Relaxed surfaces of Sb8Zn12Te10Al3Ga (P1)

Miller indices refer to the conventional cell with roughly a = 26.9 Å, b = 6.0 Å, c = 6.1 Å, alpha = 90.0°, beta = 90.0°, gamma = 90.0°. A slab's termination, or an adsorbate's site, needn't be the most stable one. Unless it was free, the lattice is the bulk crystal's, which may come from another functional.

A (100) slab (6 Al, 2 Ga, 16 Sb, 20 Te and 24 Zn atoms), relaxed in r2SCAN+rVV10 with the first 48 atoms held:
68
Lattice="8.5876 0 0 0.1718 8.5867 0 0 0 41.1804" pbc="T T F"
Te 2.206 0.093 12.68
Te 2.21 4.204 12.694
Te 6.586 4.387 12.68
Te 6.59 8.497 12.694
Zn 6.502 2.155 14.111
Zn 2.294 6.448 14.111
Zn 2.21 2.141 14.315
Zn 6.59 6.434 14.315
Te 8.603 2.139 15.732
Te 4.403 2.163 15.736
Te 4.395 6.432 15.732
Te 0.195 6.456 15.736
Zn 4.257 0.008 17.249
Zn 8.637 4.302 17.249
Zn 0.074 0.009 17.279
Zn 4.454 4.302 17.279
Sb 2.174 0.001 18.767
Te 2.246 4.255 18.789
Sb 6.554 4.294 18.767
Te 6.625 8.548 18.789
Al 6.507 2.162 20.319
Al 2.299 6.455 20.319
Ga 2.21 2.059 20.38
Ga 6.59 6.352 20.38
Sb 0.055 2.13 21.896
Sb 4.368 2.139 21.89
Sb 0.16 6.432 21.89
Sb 4.435 6.423 21.896
Al 0.144 4.282 23.438
Al 4.523 8.575 23.438
Al 4.365 4.28 23.456
Al 8.745 8.573 23.456
Sb 2.245 4.279 25.017
Te 6.558 4.288 25.018
Te 2.35 8.582 25.018
Sb 6.625 8.572 25.017
Zn 6.505 2.067 26.53
Zn 2.297 6.361 26.53
Zn 2.214 2.211 26.556
Zn 6.593 6.504 26.556
Te 0.056 2.095 28.069
Te 4.374 2.182 28.073
Te 4.436 6.388 28.069
Te 0.166 6.476 28.073
Zn 0.117 4.284 29.494
Zn 4.496 8.578 29.494
Zn 4.4 4.286 29.692
Zn 0.192 8.58 29.692
Sb 6.516 3.089 7.484
Sb 6.562 6.004 7.829
Sb 0.382 6.339 9.426
Sb 4.243 6.272 9.481
Sb 5.101 2.163 9.771
Sb 7.895 2.154 9.78
Zn 4.515 8.352 11.037
Zn 0.102 4.38 11.094
Zn 8.749 8.321 11.14
Zn 4.397 4.316 11.2
Te 6.378 0.016 31.073
Te 2.43 8.555 31.06
Te 2.209 4.256 31.219
Te 6.604 4.315 31.209
Zn 1.546 2.033 32.529
Zn 7.169 2.075 32.517
Zn 1.645 6.501 32.517
Zn 7.27 6.533 32.53
Sb 0.045 1.445 34.514
Sb 0.182 7.126 34.514

A (100) slab (3 Al, 1 Ga, 8 Sb, 10 Te and 12 Zn atoms), relaxed in r2SCAN+rVV10 with the first 22 atoms held:
34
Lattice="6.0116 0 0 -0.0006 6.1331 0 0 0 38.555" pbc="T T F"
Zn 3.002 0.011 11.485
Zn 0.007 3.07 11.69
Te 4.484 1.501 13.106
Te 1.526 4.651 13.11
Zn 2.963 3.038 14.624
Zn 0.035 0.051 14.654
Sb 1.51 1.546 16.142
Te 4.533 4.575 16.163
Al 3 0.02 17.693
Ga 0.066 3.012 17.754
Sb 4.518 1.522 19.27
Sb 1.519 4.609 19.264
Al 3.043 3.092 20.812
Al 5.999 6.106 20.83
Te 1.517 1.545 22.392
Sb 4.516 4.591 22.392
Zn 5.971 3.121 23.93
Zn 3.065 6.085 23.905
Te 4.544 1.499 25.443
Te 1.492 4.644 25.448
Zn 3.022 3.075 26.869
Zn 0.008 0.002 27.067
Sb 1.453 5.778 6.57
Sb 3.253 1.441 7.842
Zn 2.656 3.978 7.94
Zn 5.645 0.086 8.459
Te 4.405 4.478 10.035
Te 1.38 1.463 10.063
Te 1.638 1.457 28.478
Te 4.626 4.478 28.534
Zn 3.39 0.096 30.097
Zn 0.373 3.99 30.625
Sb 5.789 1.454 30.707
Sb 1.574 5.795 31.989

A (01-1) slab (9 Al, 3 Ga, 24 Sb, 30 Te and 36 Zn atoms), relaxed in r2SCAN+rVV10 with the first 34 atoms held:
102
Lattice="8.5876 0 0 0.0132 26.8988 0 0 0 25.7958" pbc="T T F"
Sb 0.028 25.589 11.433
Sb 0.66 1.316 12.078
Zn 2.109 5.66 12.118
Zn 6.405 5.864 12.132
Te 0.01 7.285 12.11
Te 4.21 7.281 12.134
Al 2.114 11.868 12.11
Sb 4.25 13.445 12.142
Sb 8.563 13.439 12.133
Zn 6.408 18.105 12.061
Te 8.569 19.622 12.089
Zn 2.115 24.164 12.128
Zn 6.41 24.333 12.135
Sb 3.557 1.314 12.169
Ga 6.405 11.929 12.213
Zn 2.112 18.079 12.204
Te 4.251 19.618 12.176
Sb 4.203 25.588 12.828
Te 6.401 4.23 14.18
Te 6.458 22.662 14.239
Zn 8.511 2.572 14.271
Zn 4.208 2.741 14.27
Zn 4.269 8.828 14.264
Zn 8.452 8.798 14.264
Te 2.061 10.338 14.31
Sb 6.369 10.317 14.271
Al 4.18 15.005 14.285
Al 8.546 14.987 14.283
Sb 2.06 16.567 14.286
Te 6.373 16.567 14.276
Zn 8.519 21.043 14.28
Zn 4.215 21.241 14.278
Te 1.982 22.673 14.317
Te 2.025 4.243 14.362
Sb 4.566 25.454 6.961
Te 4.349 7.488 7.63
Sb 4.233 13.6 7.558
Sb 8.59 13.6 7.564
Te 4.318 19.707 7.603
Te 8.541 7.434 7.653
Te 8.575 19.772 7.651
Sb 7.984 1.3 7.766
Sb 5.213 1.016 8.059
Zn 2.174 6.324 8.321
Zn 6.455 18.429 8.327
Zn 2.144 18.547 8.308
Zn 6.46 24.395 8.305
Zn 6.421 6.183 8.41
Ga 2.119 12.298 8.39
Al 6.409 12.399 8.402
Zn 2.593 24.725 8.436
Sb 0.15 25.643 8.599
Te 2.168 4.237 9.843
Zn 0.007 2.671 9.919
Zn 0.032 8.787 9.916
Zn 4.203 8.776 9.93
Al 4.308 14.916 9.884
Al 8.512 14.921 9.888
Zn 4.307 20.952 9.903
Zn 0.033 21.136 9.895
Zn 4.284 2.638 9.967
Sb 2.119 10.292 10.015
Te 6.408 10.324 10.03
Te 2.121 16.519 9.978
Sb 6.411 16.513 10.006
Te 2.266 22.61 9.979
Te 6.421 4.218 10.077
Te 6.396 22.569 10.108
Sb 4.201 25.53 15.73
Sb 7.713 1.222 16.333
Sb 4.86 1.28 16.34
Zn 6.307 5.689 16.44
Te 4.165 7.245 16.372
Te 8.453 7.257 16.403
Sb 4.214 13.399 16.405
Sb 8.508 13.4 16.414
Zn 2.058 18.05 16.41
Te 4.222 19.559 16.359
Zn 6.464 24.205 16.423
Zn 1.815 24.389 16.381
Al 6.361 11.825 16.452
Te 8.478 19.551 16.455
Zn 2.002 5.739 16.569
Ga 2.067 11.832 16.646
Zn 6.348 17.975 16.638
Sb 8.379 25.658 17.458
Zn 8.225 3.119 18.002
Zn 0.015 9.282 18.029
Zn 4.078 9.259 18.017
Zn 4.146 21.574 17.951
Zn 8.459 21.646 18.001
Zn 4.145 3.108 18.082
Al 4.311 15.38 18.103
Al 8.405 15.392 18.1
Te 2.048 22.866 18.63
Te 1.901 4.189 18.688
Te 6.334 10.446 18.661
Te 6.263 22.767 18.72
Te 6.194 4.521 18.788
Te 2.069 16.621 18.758
Sb 2.056 10.556 18.901
Sb 6.352 16.742 18.996

A (01-1) slab (9 Al, 3 Ga, 24 Sb, 30 Te and 36 Zn atoms), relaxed in r2SCAN+rVV10 with the first 34 atoms held:
102
Lattice="8.5876 0 0 0.0132 26.8988 0 0 0 25.7958" pbc="T T F"
Sb 0.028 25.589 11.433
Sb 0.66 1.316 12.078
Zn 2.109 5.66 12.118
Zn 6.405 5.864 12.132
Te 0.01 7.285 12.11
Te 4.21 7.281 12.134
Al 2.114 11.868 12.11
Sb 4.25 13.445 12.142
Sb 8.563 13.439 12.133
Zn 6.408 18.105 12.061
Te 8.569 19.622 12.089
Zn 2.115 24.164 12.128
Zn 6.41 24.333 12.135
Sb 3.557 1.314 12.169
Ga 6.405 11.929 12.213
Zn 2.112 18.079 12.204
Te 4.251 19.618 12.176
Sb 4.203 25.588 12.828
Te 6.401 4.23 14.18
Te 6.458 22.662 14.239
Zn 8.511 2.572 14.271
Zn 4.208 2.741 14.27
Zn 4.269 8.828 14.264
Zn 8.452 8.798 14.264
Te 2.061 10.338 14.31
Sb 6.369 10.317 14.271
Al 4.18 15.005 14.285
Al 8.546 14.987 14.283
Sb 2.06 16.567 14.286
Te 6.373 16.567 14.276
Zn 8.519 21.043 14.28
Zn 4.215 21.241 14.278
Te 1.982 22.673 14.317
Te 2.025 4.243 14.362
Sb 4.567 25.464 6.97
Te 4.348 7.48 7.629
Sb 4.235 13.597 7.552
Sb 8.588 13.597 7.559
Te 4.319 19.71 7.601
Sb 7.991 1.304 7.747
Te 8.537 7.43 7.651
Te 8.575 19.775 7.65
Sb 5.215 1.026 8.053
Zn 2.17 6.322 8.322
Zn 6.456 18.434 8.326
Zn 2.144 18.551 8.307
Zn 6.46 24.398 8.307
Zn 6.42 6.178 8.412
Ga 2.12 12.299 8.389
Al 6.41 12.392 8.402
Zn 2.591 24.733 8.436
Sb 0.146 25.647 8.593
Te 2.164 4.235 9.846
Zn 0.002 2.667 9.91
Zn 0.032 8.785 9.912
Zn 4.203 8.775 9.926
Al 4.309 14.916 9.881
Al 8.512 14.921 9.885
Zn 4.307 20.954 9.903
Zn 0.036 21.143 9.895
Zn 4.281 2.635 9.965
Sb 2.119 10.293 10.013
Te 6.408 10.318 10.033
Te 2.122 16.519 9.975
Sb 6.411 16.516 10.004
Te 2.269 22.614 9.976
Te 6.419 4.214 10.08
Te 6.395 22.57 10.107
Sb 4.211 25.532 15.728
Sb 7.701 1.21 16.331
Sb 4.847 1.274 16.34
Zn 6.311 5.689 16.439
Te 4.168 7.243 16.375
Te 8.455 7.257 16.405
Sb 4.216 13.401 16.407
Sb 8.504 13.402 16.417
Zn 2.052 18.048 16.415
Te 4.215 19.553 16.357
Zn 1.887 24.385 16.402
Al 6.36 11.819 16.458
Te 8.473 19.553 16.456
Zn 6.416 24.189 16.45
Zn 2.005 5.74 16.566
Ga 2.066 11.838 16.643
Zn 6.345 17.979 16.638
Sb 8.388 25.639 17.343
Zn 8.251 3.111 18
Zn 0.017 9.283 18.03
Zn 4.077 9.259 18.017
Zn 4.131 21.549 17.97
Zn 8.438 21.654 17.999
Zn 4.153 3.097 18.087
Al 4.312 15.384 18.106
Al 8.4 15.396 18.104
Te 2.037 22.853 18.634
Te 1.914 4.189 18.689
Te 6.335 10.439 18.67
Te 6.236 22.751 18.732
Te 6.211 4.499 18.78
Te 2.066 16.62 18.766
Sb 2.057 10.56 18.898
Sb 6.349 16.75 19

A (011) slab (9 Al, 3 Ga, 24 Sb, 30 Te and 36 Zn atoms), relaxed in r2SCAN+rVV10 with the first 34 atoms held:
102
Lattice="8.5884 0 0 -0.0025 26.8988 0 0 0 25.8026" pbc="T T F"
Te 4.464 22.677 11.433
Te 4.421 4.248 11.486
Zn 6.667 5.665 11.524
Zn 2.359 5.869 11.527
Sb 0.218 10.321 11.531
Te 4.473 10.343 11.517
Ga 2.277 11.934 11.525
Al 6.674 11.873 11.526
Te 0.213 16.572 11.532
Sb 4.497 16.571 11.514
Zn 2.429 18.11 11.523
Zn 6.58 18.084 11.523
Zn 6.655 24.169 11.522
Zn 2.354 24.338 11.522
Te 0.312 4.235 11.564
Te 0.251 22.667 11.613
Sb 6.646 1.32 12.975
Te 6.693 7.287 13.624
Zn 0.268 8.804 13.614
Al 4.541 15.011 13.634
Sb 5.997 25.594 13.622
Zn 0.262 2.578 13.677
Zn 4.558 2.747 13.668
Te 2.425 7.291 13.718
Zn 4.564 8.834 13.725
Sb 2.4 13.445 13.68
Sb 6.685 13.451 13.661
Al 0.25 14.993 13.706
Te 2.444 19.628 13.682
Te 6.65 19.624 13.66
Zn 0.252 21.049 13.676
Zn 4.548 21.247 13.665
Sb 3.099 25.596 13.713
Sb 2.47 1.323 14.37
Sb 4.509 10.168 6.836
Sb 0.181 16.313 6.897
Te 0.172 10.299 7.049
Te 0.044 22.392 7.001
Te 0.108 4.156 7.094
Te 4.339 22.707 7.115
Te 4.489 4.032 7.168
Te 4.49 16.465 7.151
Al 2.423 11.5 7.715
Ga 6.509 11.565 7.722
Zn 6.582 23.796 7.713
Zn 2.318 5.258 7.803
Zn 2.201 17.596 7.78
Zn 6.77 17.619 7.8
Zn 2.077 23.786 7.791
Zn 6.571 5.342 7.861
Sb 2.235 1.25 8.348
Zn 4.495 8.923 9.192
Al 0.212 15.106 9.201
Zn 4.437 21.161 9.238
Te 2.354 7.354 9.345
Al 4.497 15.061 9.345
Zn 0.158 21.217 9.346
Zn 4.255 2.524 9.428
Zn 0.314 2.701 9.374
Zn 0.205 8.88 9.373
Sb 2.346 13.498 9.396
Sb 6.658 13.51 9.433
Te 2.291 19.644 9.39
Te 6.612 19.661 9.414
Te 6.63 7.356 9.453
Sb 7.299 25.629 9.45
Sb 1.562 25.684 9.458
Sb 6.64 1.38 10.074
Te 0.252 4.352 15.693
Te 0.27 22.681 15.74
Te 4.71 4.288 15.825
Te 0.24 10.382 15.823
Sb 4.551 10.377 15.808
Sb 0.252 16.611 15.771
Te 4.549 16.569 15.824
Zn 6.727 24.275 15.825
Zn 2.489 5.775 15.909
Zn 6.739 5.958 15.902
Al 2.431 11.958 15.923
Ga 6.611 12.003 15.909
Zn 2.34 18.13 15.869
Zn 6.761 18.138 15.857
Te 4.607 22.68 15.934
Zn 2.441 24.24 15.87
Sb 2.587 1.264 17.205
Zn 5.031 2.177 17.368
Al 4.544 14.479 17.447
Al 0.246 14.603 17.422
Zn 0.269 20.688 17.389
Zn 0.315 2.522 17.492
Zn 0.316 8.373 17.495
Zn 4.602 8.461 17.493
Zn 4.609 20.621 17.472
Sb 7.653 25.894 17.735
Sb 1.836 25.606 18.026
Te 2.419 19.468 18.14
Te 2.465 7.134 18.155
Te 6.746 7.191 18.209
Te 6.751 19.417 18.168
Sb 2.364 13.28 18.253
Sb 6.722 13.267 18.256
Sb 7.011 1.458 18.837

A (011) slab (9 Al, 3 Ga, 24 Sb, 30 Te and 36 Zn atoms), relaxed in r2SCAN+rVV10 with the first 34 atoms held:
102
Lattice="8.5884 0 0 -0.0025 26.8988 0 0 0 25.8026" pbc="T T F"
Te 4.464 22.677 11.433
Te 4.421 4.248 11.486
Zn 6.667 5.665 11.524
Zn 2.359 5.869 11.527
Sb 0.218 10.321 11.531
Te 4.473 10.343 11.517
Ga 2.277 11.934 11.525
Al 6.674 11.873 11.526
Te 0.213 16.572 11.532
Sb 4.497 16.571 11.514
Zn 2.429 18.11 11.523
Zn 6.58 18.084 11.523
Zn 6.655 24.169 11.522
Zn 2.354 24.338 11.522
Te 0.312 4.235 11.564
Te 0.251 22.667 11.613
Sb 6.646 1.32 12.975
Te 6.693 7.287 13.624
Zn 0.268 8.804 13.614
Al 4.541 15.011 13.634
Sb 5.997 25.594 13.622
Zn 0.262 2.578 13.677
Zn 4.558 2.747 13.668
Te 2.425 7.291 13.718
Zn 4.564 8.834 13.725
Sb 2.4 13.445 13.68
Sb 6.685 13.451 13.661
Al 0.25 14.993 13.706
Te 2.444 19.628 13.682
Te 6.65 19.624 13.66
Zn 0.252 21.049 13.676
Zn 4.548 21.247 13.665
Sb 3.099 25.596 13.713
Sb 2.47 1.323 14.37
Sb 4.504 10.162 6.834
Sb 0.181 16.312 6.893
Te 0.169 10.302 7.041
Te 0.062 22.417 7.012
Te 0.079 4.173 7.081
Te 4.491 16.469 7.145
Te 4.353 22.708 7.115
Te 4.475 4.045 7.163
Al 2.422 11.499 7.714
Ga 6.503 11.561 7.72
Zn 6.59 23.809 7.711
Zn 2.294 5.25 7.804
Zn 6.554 5.367 7.841
Zn 2.2 17.595 7.778
Zn 6.771 17.619 7.798
Zn 2.105 23.797 7.793
Sb 2.241 1.271 8.46
Zn 4.487 8.92 9.192
Al 0.21 15.106 9.2
Zn 4.44 21.158 9.241
Zn 0.264 2.718 9.346
Te 2.346 7.352 9.344
Al 4.497 15.063 9.341
Zn 0.162 21.217 9.349
Zn 4.326 2.529 9.406
Zn 0.201 8.881 9.368
Sb 2.346 13.499 9.395
Sb 6.656 13.508 9.43
Te 2.293 19.644 9.387
Te 6.617 19.662 9.41
Te 6.623 7.363 9.454
Sb 7.287 25.638 9.452
Sb 1.553 25.699 9.461
Sb 6.649 1.379 10.075
Te 0.252 4.352 15.695
Te 0.27 22.684 15.737
Te 4.714 4.283 15.828
Te 0.242 10.382 15.825
Sb 4.553 10.374 15.811
Sb 0.253 16.613 15.77
Te 4.55 16.573 15.824
Zn 6.727 24.278 15.827
Zn 2.492 5.767 15.908
Zn 6.74 5.956 15.902
Al 2.433 11.96 15.926
Ga 6.614 12.001 15.91
Zn 2.342 18.131 15.872
Zn 6.76 18.139 15.861
Te 4.605 22.682 15.93
Zn 2.438 24.244 15.88
Sb 2.584 1.258 17.209
Zn 5.03 2.165 17.367
Al 4.543 14.482 17.448
Al 0.25 14.604 17.419
Zn 0.267 20.694 17.387
Zn 0.313 2.517 17.489
Zn 0.316 8.368 17.496
Zn 4.602 8.456 17.493
Zn 4.607 20.624 17.47
Sb 7.659 25.881 17.743
Sb 1.845 25.6 18.047
Te 2.416 19.473 18.141
Te 2.466 7.131 18.154
Te 6.746 7.188 18.21
Te 6.75 19.425 18.168
Sb 2.364 13.28 18.26
Sb 6.725 13.271 18.257
Sb 7.012 1.445 18.828
